Relaxed structures: I41/amd Sn(110) on C2/m TiO(20-1)

8 cells of Sn(110) on 4 of TiO(20-1), with [1-10] along [010]; the film is strained by +0.0% and −1.5% in the plane and +0.6% along its normal. The learned potential PET-MAD placed the film on the substrate, for up to three pairs of terminations. DFT then relaxed up to 6 Å on each side of the interface, with the rest of the substrate held and the rest of the film rigid, and the same atoms of each slab alone.

The strained slab of I41/amd Sn(110) alone (Sn48), relaxed in r2SCAN+rVV10:
48
Lattice="-8.2565 0 0 0 -12.5443 0 0 0 24" pbc="T T F"
Sn -2.4 -12.427 6.793
Sn -6.529 -10.859 6.792
Sn -2.4 -9.291 6.793
Sn -6.528 -7.723 6.794
Sn -2.401 -6.155 6.792
Sn -6.529 -4.587 6.793
Sn -2.401 -3.019 6.793
Sn -6.529 -1.452 6.793
Sn -4.27 -10.976 8.717
Sn -0.141 -9.409 8.717
Sn -4.269 -7.84 8.717
Sn -0.142 -6.272 8.717
Sn -4.27 -4.704 8.717
Sn -0.142 -3.136 8.718
Sn -4.27 -1.568 8.717
Sn -0.141 0 8.717
Sn -6.347 -12.249 10.992
Sn -2.218 -10.681 10.992
Sn -6.347 -9.113 10.992
Sn -2.218 -7.545 10.992
Sn -6.346 -5.977 10.992
Sn -2.219 -4.409 10.992
Sn -6.346 -2.841 10.992
Sn -2.218 -1.273 10.992
Sn -0.015 -11.01 13.023
Sn -4.143 -9.441 13.023
Sn -0.015 -7.873 13.023
Sn -4.143 -6.305 13.023
Sn -0.015 -4.737 13.023
Sn -4.143 -3.169 13.023
Sn -0.015 -1.601 13.023
Sn -4.143 -0.033 13.023
Sn -2.075 -11.818 15.16
Sn -6.203 -10.25 15.16
Sn -2.075 -8.682 15.16
Sn -6.203 -7.114 15.16
Sn -2.075 -5.546 15.16
Sn -6.203 -3.978 15.16
Sn -2.075 -2.41 15.16
Sn -6.203 -0.841 15.16
Sn -4.126 -10.995 17.153
Sn -8.254 -9.427 17.153
Sn -4.126 -7.859 17.153
Sn -8.254 -6.291 17.153
Sn -4.126 -4.723 17.153
Sn -8.254 -3.155 17.153
Sn -4.126 -1.586 17.153
Sn -8.254 -0.018 17.153

The interface (O60Sn48Ti60), relaxed in r2SCAN+rVV10:
168
Lattice="-8.2565 0 0 0 -12.5443 0 0 0 38.4" pbc="T T F"
O -4.137 -10.596 7.39
O -0.009 -10.596 7.39
O -6.2 -8.433 7.372
O -2.071 -8.433 7.372
O -6.201 -4.324 7.39
O -2.073 -4.324 7.39
O -4.135 -2.161 7.372
O -0.007 -2.161 7.372
Ti -6.204 -10.518 7.719
Ti -2.076 -10.518 7.719
Ti -6.205 -6.413 7.701
Ti -2.076 -6.413 7.701
Ti -4.14 -4.246 7.719
Ti -0.012 -4.246 7.719
Ti -4.141 -0.141 7.701
Ti -0.012 -0.141 7.701
Ti -4.135 -8.477 7.779
Ti -0.007 -8.477 7.779
Ti -6.199 -2.205 7.779
Ti -2.071 -2.205 7.779
Ti -4.128 -10.498 9.622
Ti 0 -10.498 9.622
Ti -4.133 -6.439 9.573
Ti -0.005 -6.439 9.573
Ti -6.192 -4.226 9.622
Ti -2.064 -4.226 9.622
Ti -6.197 -0.167 9.573
Ti -2.069 -0.167 9.573
O -6.192 -10.57 9.716
O -2.064 -10.57 9.716
O -4.139 -8.462 9.711
O -0.01 -8.462 9.711
O -6.197 -6.348 9.712
O -2.069 -6.348 9.712
O -4.128 -4.298 9.716
O 0 -4.298 9.716
O -6.203 -2.19 9.711
O -2.075 -2.19 9.711
O -4.133 -0.076 9.712
O -0.005 -0.076 9.712
Ti -4.128 -8.508 11.737
Ti 0.001 -8.508 11.737
O -4.128 -6.391 11.706
O 0.001 -6.391 11.706
Ti -6.192 -2.236 11.737
Ti -2.063 -2.236 11.737
O -6.192 -0.119 11.706
O -2.063 -0.119 11.706
Ti -6.199 -10.561 11.757
Ti -2.07 -10.561 11.757
O -6.193 -8.453 11.826
O -2.065 -8.453 11.826
Ti -6.191 -6.335 11.771
Ti -2.063 -6.335 11.771
Ti -4.135 -4.288 11.757
Ti -0.006 -4.288 11.757
O -4.129 -2.181 11.826
O -0.001 -2.181 11.826
Ti -8.255 -0.063 11.771
Ti -4.127 -0.063 11.771
Ti -4.128 -10.651 13.68
Ti -0.003 -10.643 13.669
Ti -6.193 -4.373 13.673
Ti -2.07 -4.37 13.668
O -6.193 -10.454 13.8
O -2.065 -10.438 13.805
O -4.126 -8.51 13.791
O 0 -8.507 13.801
O -6.196 -6.34 13.801
O -2.062 -6.337 13.803
O -4.131 -4.17 13.808
O -0.003 -4.176 13.802
O -6.196 -2.235 13.777
O -2.066 -2.233 13.792
O -8.253 -0.061 13.81
O -4.136 -0.074 13.803
Ti -6.194 -8.324 13.943
Ti -0.005 -2.038 13.935
Ti -2.06 -8.316 13.952
Ti -4.129 -2.056 13.957
O -4.126 -10.502 15.787
O -0.001 -10.503 15.778
Ti -6.203 -6.361 15.831
Ti -2.04 -6.349 15.843
O -6.2 -4.231 15.785
O -2.066 -4.224 15.782
Ti -6.214 -2.127 15.828
Ti -2.047 -2.124 15.848
Ti -4.145 -0.077 15.836
Ti -6.193 -10.385 15.894
Ti -2.059 -10.383 15.901
Ti -8.254 -8.398 15.87
Ti -4.128 -8.409 15.852
Ti -4.133 -4.126 15.921
Ti -0.007 -4.1 15.885
Ti -8.25 -0.087 15.86
O -2.066 -0.008 15.946
O -6.198 -12.542 15.997
O -8.251 -6.264 16.006
O -4.127 -6.291 15.992
O -6.222 -10.498 17.846
O -6.156 -6.498 17.8
O -2.095 -6.468 17.788
O -6.194 -2.011 17.764
O -2.097 -1.967 17.84
O -2.055 -10.516 17.928
O -8.246 -8.178 17.895
O -4.101 -8.245 17.898
O -0.021 -4.237 17.877
Ti -4.136 -2.3 17.947
O -0.009 -0.27 17.861
O -4.138 -0.208 17.87
Ti -2.086 -12.39 18.026
Ti -6.155 -8.569 17.999
Ti -2.068 -8.546 17.994
Ti -4.128 -6.109 18.036
O -4.109 -4.227 17.988
Ti -0.043 -2.306 18.146
Ti -6.166 -12.495 18.218
Ti -8.188 -6.141 18.227
Sn -6.482 -4.91 20.481
Sn -1.653 -6.21 20.631
Sn -6.191 -1.818 20.58
Sn -1.654 -3.032 20.694
Sn -6.045 -11.144 20.753
Sn -1.933 -9.34 20.814
Sn -6.027 -8.073 20.815
Sn -1.998 -12.5 20.851
Sn -4.185 -5.744 22.328
Sn -4.015 -2.587 22.57
Sn -8.197 -10.55 22.695
Sn -8.157 -7.422 22.749
Sn -8.185 -1.138 22.706
Sn -4.111 -12.014 22.776
Sn -4.008 -8.87 22.805
Sn -8.193 -4.283 22.816
Sn -2.01 -11.226 24.889
Sn -6.106 -9.645 24.896
Sn -2.007 -8.036 24.911
Sn -6.081 -6.467 24.892
Sn -1.997 -4.968 24.9
Sn -6.072 -3.362 24.855
Sn -2.014 -1.808 24.884
Sn -6.103 -0.258 24.917
Sn -8.167 -11.953 26.934
Sn -4.039 -10.385 26.934
Sn -8.167 -8.816 26.934
Sn -4.039 -7.248 26.934
Sn -8.167 -5.68 26.934
Sn -4.039 -4.112 26.934
Sn -8.167 -2.544 26.934
Sn -4.039 -0.976 26.934
Sn -6.099 -11.193 29.071
Sn -1.971 -9.625 29.071
Sn -6.099 -8.057 29.071
Sn -1.971 -6.489 29.071
Sn -6.099 -4.921 29.071
Sn -1.971 -3.353 29.071
Sn -6.099 -1.785 29.071
Sn -1.971 -0.216 29.071
Sn -4.022 -11.938 31.064
Sn -8.15 -10.37 31.064
Sn -4.022 -8.802 31.064
Sn -8.15 -7.234 31.064
Sn -4.022 -5.666 31.064
Sn -8.15 -4.098 31.064
Sn -4.022 -2.529 31.064
Sn -8.15 -0.962 31.064
